Relaxed structures: amorphous Al43Hf29Zr28 oxynitride with 8% N

A learned potential made each cell by melting and quenching, and DFT then relaxed it at 0 K.

A cell of the glass, with its volume free (Al15Hf11N5O57Zr10), relaxed in r2SCAN+rVV10:
98
Lattice="10.4901 0 0 0 10.4901 0 0 0 10.4901" pbc="T T T"
Zr 0.918 2.336 0.097
Hf 6.601 0.159 0.225
O 8.301 4.395 0.155
O 8.74 7.134 0.278
O 1.721 6.444 0.374
Al 0.397 9.526 0.477
O 2.626 1.121 0.601
O 6.792 1.971 0.977
O 2.005 8.985 1.019
O 2.298 3.527 1.323
O 10.397 4.805 1.359
O 4.656 10.109 1.371
O 3.972 5.892 1.492
O 6.214 7.556 1.51
O 5.751 4.163 1.621
Al 8.732 4.544 1.839
O 10.461 2.218 1.905
N 7.418 9.877 1.936
N 9.944 9.74 2.009
Al 3.365 0.703 2.094
Hf 2.594 7.247 2.102
Hf 8.461 7.958 2.105
Hf 8.825 1.002 2.652
O 7.832 5.809 2.704
Hf 5.68 5.869 2.674
Hf 1.094 3.812 2.907
Hf 6.128 2.701 3.007
O 8.194 3.254 2.954
Zr 5.798 9.165 3.004
O 4.43 1.667 3.115
O 1.778 5.728 3.214
O 10.009 7.487 3.279
O 2.208 0.345 3.369
O 4.448 7.431 3.457
Zr 0.495 9.651 3.785
O 1.971 8.088 3.909
O 7.293 8.032 3.95
O 7.108 1.23 4.079
O 10.087 4.68 4.089
O 2.481 3.1 4.177
N 5.899 4.416 4.25
N 9.672 0.608 4.415
O 4.537 9.8 4.414
Hf 8.071 4.618 4.722
Hf 0.53 6.49 4.691
Zr 3.463 1.03 4.935
Al 8.399 8.233 5.333
Zr 3.586 8.157 5.383
O 10.158 8.512 5.535
Al 8.253 1.025 5.565
O 8.864 6.389 5.607
O 8.365 3.084 5.914
Al 2.373 3.514 5.86
Al 5.15 4.9 5.911
O 3.873 6.124 5.963
O 7.613 9.681 5.99
O 2.498 9.944 5.982
O 1.398 4.886 6.182
O 2 1.879 6.258
O 1.766 7.413 6.326
O 5.068 0.93 6.469
O 6.724 5.421 6.522
O 4.066 3.575 6.577
O 4.934 8.512 6.878
Al 2.388 5.962 7.145
Al 1.807 0.479 7.265
Al 8.147 6.088 7.266
O 8.272 1.165 7.374
Zr 6.165 9.834 7.455
O 0.164 10.463 7.522
Zr 0.321 8.394 7.571
Al 8.405 3.006 7.77
O 8.627 7.709 7.803
Hf 4.672 2.111 8.104
O 8.925 4.826 8.155
O 6.637 2.979 8.377
O 2.825 1.129 8.535
O 0.832 6.562 8.454
O 2.171 8.928 8.614
Al 9.513 0.739 8.699
O 3.227 5.926 8.678
O 9.662 2.48 9.041
N 5.233 0.353 9.136
O 6.617 8.492 9.411
O 1.299 4.095 9.533
Al 2.404 7.344 9.46
Al 8.438 8.389 9.49
O 10.23 8.644 9.567
O 8.251 10.271 9.567
O 4.39 3.281 9.753
O 5.791 5.699 9.836
Zr 10.211 5.381 9.855
Zr 3.393 10.087 9.91
O 0.341 0.518 10.038
Hf 6.44 3.895 10.193
O 3.974 8.007 10.172
Al 5.602 7.356 10.289
Zr 3.189 4.738 10.44

A cell of the glass, with its volume free (Al17Hf10N5O58Zr10), relaxed in r2SCAN+rVV10:
100
Lattice="10.4626 0 0 0 10.4626 0 0 0 10.4626" pbc="T T T"
O 1.995 8.674 0.036
Hf 3.478 2.853 0.146
O 4.763 4.979 0.468
Al 8.685 0.719 0.579
Hf 0.739 4.033 0.716
O 10.261 10.398 0.707
O 7.364 7.405 0.796
Al 1.39 7.234 0.934
N 5.402 2.289 1.042
O 9.674 5.367 1.093
O 10.231 7.846 1.144
O 2.597 4.008 1.543
O 7.457 4 1.518
Hf 4.72 0.417 1.635
O 2.859 1.282 1.764
O 6.197 9.54 1.858
Hf 3.885 5.56 2.135
O 8.119 1.212 2.168
O 10.133 3.105 2.177
Al 10.211 9.285 2.212
Al 8.95 4.465 2.428
N 2.113 6.63 2.488
O 4.701 7.415 2.642
Hf 6.824 7.774 2.743
O 1.569 9.175 2.733
Zr 6.214 3.051 2.75
O 8.531 9.015 2.842
Al 3.109 8.253 3.158
O 10.349 0.269 3.309
Al 9.394 1.916 3.338
Al 7.37 10.419 3.319
Zr 1.943 0.688 3.444
O 5.865 1.125 3.484
O 3.779 9.96 3.487
N 4.702 4.397 3.63
O 9.633 5.655 3.69
O 8.154 3.375 3.849
O 6.926 6.028 3.855
Hf 0.975 6.527 4.343
O 6.658 9.138 4.483
O 8.339 0.923 4.628
O 3.275 1.935 4.586
O 0.314 2.122 4.575
Al 3.35 3.685 4.73
O 1.758 4.514 4.719
O 2.776 7.527 4.75
Al 8.319 5.333 4.89
Al 5.559 5.295 5.104
O 0.015 8.226 5.055
Zr 4.735 0.561 5.227
Hf 9.959 10.4 5.439
Al 0.516 3.524 5.584
O 1.547 10.443 5.727
O 9.415 4.259 5.919
O 6.938 4.488 5.869
O 6.131 1.652 6.145
Zr 7.93 2.541 6.091
O 4.266 4.184 6.144
O 8.188 6.737 6.106
O 5.409 6.784 6.119
O 4.684 9.207 6.081
O 1.117 6.437 6.54
Hf 6.724 8.505 6.475
Zr 3.521 7.6 6.555
O 8.667 9.3 6.574
O 9.52 1.435 6.899
Zr 9.855 7.626 7.031
O 1.152 3.258 7.202
Al 2.242 0.1 7.332
O 3.753 1.001 7.264
Hf 7.575 5.422 7.731
Al 4.554 3.601 7.785
O 2.806 8.988 7.943
O 7.843 3.336 7.993
O 6.155 9.777 8.003
O 3.22 6.365 8.081
Zr 1.505 5.119 8.231
O 9.529 6.019 8.231
O 5.654 4.927 8.366
O 7.234 7.485 8.42
Al 5.059 0.635 8.466
O 0.988 0.324 8.573
Zr 10.408 2.213 8.645
O 5.368 2.352 8.837
N 3.204 4.047 8.959
O 10.115 8.332 8.963
O 0.013 4.08 9.303
Al 4.359 5.73 9.341
Al 3.472 8.806 9.596
O 7.727 5.189 9.772
O 4.621 7.488 9.848
Al 0.569 9.555 9.82
Hf 6.404 8.78 9.906
Zr 7.012 3.359 9.996
O 8.76 2.163 10.057
O 7.778 10.077 10.132
N 4.543 10.24 10.072
O 1.473 2.332 10.239
O 1.42 5.927 10.22
Zr 9.039 6.753 10.211

A cell of the glass, with its volume free (Al15Hf11N5O57Zr10), relaxed in r2SCAN+rVV10:
98
Lattice="10.5018 0 0 0 10.5018 0 0 0 10.5018" pbc="T T T"
Hf 1.735 2.952 0.312
O 3.899 2.401 0.478
Al 2.33 6.065 0.469
O 1.797 7.729 0.606
O 0.163 9.641 0.66
Hf 5.838 3.21 0.869
Zr 9.233 4.98 0.883
Hf 5.824 6.515 0.967
O 3.904 9.945 1.03
O 10.458 3.423 1.371
O 7.584 8.952 1.444
O 2.314 4.643 1.464
Al 7.235 0.23 1.632
Al 3.873 1.132 1.736
N 7.746 3.765 1.738
O 10.15 6.559 1.673
O 3.808 6.793 1.7
Al 0.347 8.139 1.806
O 1.947 1.422 1.859
O 5.856 1.407 1.948
Al 3.185 8.502 1.936
O 8.841 1.048 1.968
O 5.318 4.759 2.199
Hf 0.247 0.186 2.537
Al 9.278 2.727 2.554
O 7.157 6.635 2.621
O 1.675 9.075 2.675
O 9.726 8.975 3.066
O 3.693 3.116 3.157
Zr 3.33 5.055 3.17
O 3.922 0.775 3.487
Zr 7.017 4.766 3.533
Hf 7.81 8.404 3.508
O 4.081 8.603 3.52
O 0.093 1.93 3.647
O 7.027 10.264 3.569
O 9.061 4.002 3.873
Zr 2.21 2.239 4.085
O 1.578 4.154 4.302
O 2.664 6.647 4.375
Al 3.369 9.901 4.431
Zr 5.808 1.049 4.487
O 6.46 2.974 4.453
O 1.781 0.188 4.68
O 4.834 5.446 4.799
Al 4.399 7.363 4.817
O 6.159 7.75 4.776
Zr 10.356 3.949 5.454
O 7.483 5.146 5.493
O 8.604 8.127 5.46
O 4.623 10.39 5.648
O 3.613 2.895 5.92
Al 7.219 3.243 6.064
O 9.829 0.452 6.157
Zr 1.77 7.002 6.159
O 0.704 8.68 6.213
Al 4.502 4.428 6.256
Al 1.062 10.451 6.297
O 6.747 1.43 6.399
Hf 7.116 7.015 6.381
N 3.692 8.127 6.45
O 0.957 2.463 6.522
N 0.417 5.451 6.703
O 8.833 3.122 6.841
O 2.589 0.568 7.104
O 3.279 5.443 7.082
Zr 9.225 9.25 7.121
Al 2.603 2.312 7.244
O 5.948 3.833 7.188
Al 3.879 9.882 7.227
O 8.309 6.056 7.697
O 5.778 6.294 7.736
O 7.292 8.691 7.748
Hf 9.975 1.717 7.936
O 0.507 10.347 8.15
O 1.666 7.098 8.341
O 4.954 0.151 8.418
Hf 6.666 1.127 8.424
Zr 4.107 7.225 8.421
O 8.513 0.419 8.483
Al 2.318 4.998 8.513
Hf 10.127 6.063 8.488
O 2.63 3.273 8.7
Hf 7.034 4.816 8.737
N 9.702 8.085 8.935
O 3.212 9.118 8.975
O 9.002 4.499 9.436
O 6.765 2.773 9.523
Hf 1.059 8.92 9.454
O 0.459 2.1 9.57
O 3.452 5.787 9.666
O 1.028 5.102 9.847
Zr 7.666 8.488 9.864
N 5.478 7.973 9.995
Al 4.785 9.697 9.988
O 5.727 4.94 10.235
O 6.563 10.487 10.3
O 7.701 6.515 10.439

A cell of the glass, with its volume free (Al15Hf10N5O57Zr11), relaxed in r2SCAN+rVV10:
98
Lattice="10.6774 0 0 0 10.6774 0 0 0 10.6774" pbc="T T T"
Hf 7.838 7.866 0.027
O 9.332 1.282 0.285
O 3.633 9.476 0.329
O 8.669 5.945 0.418
Zr 7.113 4.738 0.472
Zr 10.664 10.384 0.804
Al 2.33 8.409 0.891
O 9.328 8.759 1.073
O 2.655 4.09 1.237
O 2.641 6.854 1.436
N 5.092 5.221 1.458
Al 4.749 10.485 1.479
Al 9.525 2.271 1.72
O 10.001 3.922 1.706
Zr 2.185 2.204 1.808
Al 3.295 5.478 2.163
O 6.993 7.615 2.204
O 1.508 9.434 2.173
O 6.373 10.355 2.23
O 3.887 1.093 2.401
N 0.394 1.44 2.366
O 7.939 2.068 2.514
O 7.489 4.676 2.609
O 10.423 6.844 2.735
O 4.295 9.227 2.797
O 9.345 10.452 2.869
Zr 9.19 8.286 3.077
Al 7.689 0.352 3.192
Hf 5.957 5.973 3.17
Hf 9.784 5.081 3.288
Al 6.019 8.839 3.269
Al 2.697 9.4 3.467
O 2.599 2.646 3.825
O 3.816 5.541 3.809
Hf 7.07 3.129 4.1
Zr 0.288 0.492 4.217
Al 3.828 1.379 4.221
O 7.513 9.317 4.234
O 0.697 4.649 4.302
O 5.381 7.554 4.381
O 2.334 0.146 4.464
O 8.487 6.812 4.579
O 7.242 1.191 4.696
O 2.4 8.245 4.727
O 10.409 9.09 4.725
O 5.034 2.662 4.81
O 8.727 3.984 4.85
O 6.229 4.865 4.882
Al 1.505 3.294 5.003
Hf 3.674 6.794 5.359
O 4.616 0.228 5.466
N 0.21 2.044 5.483
Al 0.912 8.074 5.841
Hf 7.752 5.597 6.107
Hf 8.362 8.682 6.052
Al 4.416 3.596 6.27
O 1.788 6.477 6.301
O 2.588 3.482 6.42
Zr 6.383 0.991 6.587
O 4.187 5.352 6.732
Zr 9.664 3.144 6.787
O 10.059 7.931 6.815
O 7.673 2.711 6.861
O 7.06 7.408 6.893
Hf 3.555 9.885 6.883
O 7.936 10.353 6.908
O 4.278 8.009 6.998
O 1.604 9.12 7.17
N 9.288 5.141 7.253
O 5.275 2.603 7.463
O 6.506 4.983 7.686
Hf 2.165 5.232 7.874
O 5.251 10.39 7.926
Zr 5.498 6.631 8.153
O 2.81 0.504 8.305
O 10.11 1.736 8.281
O 0.552 3.929 8.263
Al 6.755 3.267 8.449
Zr 1.465 2.069 8.738
Zr 0.168 8.434 8.682
O 7.217 1.33 8.945
O 0.878 6.431 8.96
O 2.836 3.536 9.14
O 3.704 6.032 9.14
Zr 9.696 5.404 9.192
O 9.089 7.438 9.154
Al 8.935 0.903 9.271
O 9.831 10.063 9.424
Al 6.04 0.112 9.458
O 8.198 3.871 9.544
O 5.74 3.638 9.946
Al 3.202 0.226 10.036
O 6.383 6.489 9.978
O 6.793 9.387 10.082
Hf 4.058 4.526 10.397
O 1.191 8.942 10.369
O 4.845 0.797 10.556
N 1.737 1.209 10.619

A cell of the glass, with its volume free (Al17Hf11N5O60Zr10), relaxed in r2SCAN+rVV10:
103
Lattice="10.5776 0 0 0 10.5776 0 0 0 10.5776" pbc="T T T"
O 6.12 0.796 0.037
Al 4.715 10.282 0.018
Hf 9.786 2.422 0.091
O 8.303 5.795 0.337
O 5.751 3.78 0.428
Al 9.715 6.886 0.392
O 8.872 0.474 0.553
Zr 2.631 2.077 0.754
O 8.232 3.109 1.117
O 9.203 8.443 1.178
O 0.241 3.941 1.272
O 3.583 5.745 1.346
Hf 4.7 7.43 1.33
Zr 1.542 5.565 1.521
O 4.595 9.444 1.518
Hf 6.634 1.92 1.612
Al 1.296 9.442 1.661
O 10.531 1.632 1.957
N 4.518 1.939 2
O 2.239 0.283 2.124
Zr 8.071 4.944 2.12
O 9.977 6.23 2.123
O 2.541 3.652 2.209
Hf 4.704 4.198 2.222
O 6.12 5.976 2.207
O 1.817 7.834 2.203
Al 9.3 0.421 2.3
Al 0.159 3.075 2.874
O 10.491 9.788 2.948
O 6.615 3.625 2.984
N 7.835 0.987 3.221
Hf 3.824 0.499 3.34
Zr 9.232 7.809 3.275
O 4.664 7.519 3.439
O 1.655 5.648 3.538
O 7.37 8.53 3.609
O 9.28 3.727 3.678
Al 6.363 6.917 3.784
O 8.024 6.149 3.852
Al 2.457 4.123 3.99
Al 1.921 7.374 3.986
O 4.153 4.235 4.225
O 5.067 9.878 4.245
O 2.536 9.247 4.418
N 1.069 3.089 4.459
Al 0.823 9.685 4.543
O 5.82 1.704 4.594
Zr 7.536 2.86 4.683
N 0.237 7.949 4.768
Zr 6.887 10.383 4.873
O 3.164 1.435 5.036
Al 10.325 4.056 5.36
O 5.65 6.398 5.443
O 2.841 6.831 5.418
Zr 4.396 8.283 5.389
O 0.456 0.443 5.583
Al 1.567 1.89 5.838
O 8.601 4.326 5.989
O 8.658 9.642 5.983
O 6.225 3.731 6.085
O 6.267 8.775 6.071
O 0.418 5.452 6.164
O 8.397 1.682 6.28
Zr 4.74 2.296 6.267
Al 9.583 0.397 6.646
O 8.631 7.054 6.592
O 5.807 0.587 6.729
O 3.002 3.652 6.75
Hf 6.997 5.58 6.713
Zr 0.055 7.225 6.682
O 0.166 2.865 6.821
Hf 3.618 5.637 6.871
Al 7.663 8.519 7.104
O 4.099 7.615 7.413
O 2.18 1.381 7.54
Zr 8.919 3.361 7.839
O 6.684 7.272 8.058
O 1.347 8.407 8.12
O 5.106 5.13 8.166
O 10.271 0.007 8.258
O 2.15 5.665 8.257
O 5.332 2.421 8.366
Hf 1.72 3.369 8.462
O 7.795 4.956 8.494
O 7.854 9.738 8.462
Hf 6.521 0.739 8.592
Al 5.083 7.872 8.886
Hf 1.675 10.486 8.852
O 5.255 9.648 9.04
O 8.27 1.96 9.08
O 10.341 3.819 9.195
Al 2.064 7.17 9.232
Al 4.916 3.795 9.425
O 9.093 7.546 9.353
Al 7.491 6.499 9.508
O 1.041 1.721 9.894
N 3.134 3.454 9.909
Hf 9.323 9.526 9.883
O 3.549 7.724 10.017
O 3.203 0.417 10.119
O 6.045 7.249 10.377
O 0.852 6.625 10.451
O 0.76 9.614 10.557

A cell of the glass, with its volume free (Al15Hf11N5O57Zr10), relaxed in r2SCAN+rVV10:
98
Lattice="10.5779 0 0 0 10.5779 0 0 0 10.5779" pbc="T T T"
N 1.185 0.221 0.113
Hf 6.767 9.723 0.179
O 8.89 2.79 0.41
Hf 2.159 4.156 0.388
O 1.289 6.114 0.5
Zr 7.014 2.46 0.724
Hf 10.038 9.507 0.733
Al 9.677 4.286 0.79
O 4.007 4.993 1.04
Al 7.501 6.585 1.062
N 8.091 8.362 1.17
O 3.223 7.962 1.375
O 6.42 0.731 1.494
Al 2.013 1.05 1.546
O 2.922 2.632 1.581
O 0.577 3.892 1.67
O 3.474 0.073 1.765
O 8.621 5.333 1.821
Al 1.697 7.265 1.809
O 0.491 8.49 2.017
O 6.26 3.462 2.228
O 6.117 6.476 2.191
Al 4.747 7.696 2.151
O 9.224 10.514 2.291
O 5.763 9.094 2.426
Zr 4.355 3.751 2.702
O 0.821 1.295 2.77
Zr 5.032 0.284 3.091
Zr 7.826 9.088 3.236
O 1.653 6.782 3.494
O 2.607 4.381 3.588
Al 8.903 5.039 3.553
Al 10.372 0.148 3.74
Hf 1.084 3.058 3.802
O 4.462 7.207 3.88
O 9.707 3.598 4.024
Al 6.075 6.282 3.984
O 6.899 0.063 4.207
O 4.818 2.192 4.19
O 9.691 6.44 4.26
O 4.977 4.865 4.45
O 9.421 9.246 4.417
O 7.391 5.065 4.579
O 7.141 7.593 4.596
Hf 0.511 8.001 4.738
O 1.172 9.907 4.673
Zr 3.065 6.039 4.786
O 4.22 10.197 4.763
O 2.252 1.803 4.919
O 10.266 1.305 5.139
O 7.734 2.397 5.516
Hf 6.023 3.406 5.576
Al 3.794 1.31 5.707
Al 7.132 0.729 5.786
O 0.919 4.064 5.784
Hf 8.404 6.55 5.919
N 2.27 7.741 5.92
Al 3.451 9.197 6.008
Al 1.215 0.616 6.069
Zr 9.721 2.972 6.2
O 5.612 1.338 6.545
O 9.906 7.77 6.572
O 2.832 0.105 6.738
O 3.259 5.334 6.67
O 8.966 4.803 6.85
O 3.747 2.754 6.9
O 8.069 10.565 7.053
O 4.561 8.371 7.173
O 0.965 2.096 7.271
Zr 2.086 3.857 7.537
O 6.247 3.862 7.468
N 7.311 6.639 7.615
O 0.228 10.366 7.6
Zr 2.794 7.067 7.858
Hf 9.344 9.053 8.003
O 9.037 2.393 8.156
O 1.292 5.754 8.411
Al 8.054 0.996 8.509
Zr 7.73 4.904 8.526
Hf 4.894 2.26 8.569
Hf 5.835 7.745 8.579
O 4.409 6.331 8.973
O 7.458 8.986 8.969
Zr 0.329 1.315 9.11
O 2.309 8.44 9.195
O 3.595 3.843 9.309
O 3.875 0.847 9.451
O 6.627 1.16 9.466
O 1.114 3.207 9.536
O 9.169 0.133 9.646
O 10.149 8.072 9.613
Al 0.239 6.434 9.656
O 6.002 3.583 9.932
O 9.468 5.282 9.871
Al 4.933 5.046 10.062
O 6.653 6.006 10.169
N 5.14 8.795 10.284
Hf 3.269 9.689 10.368
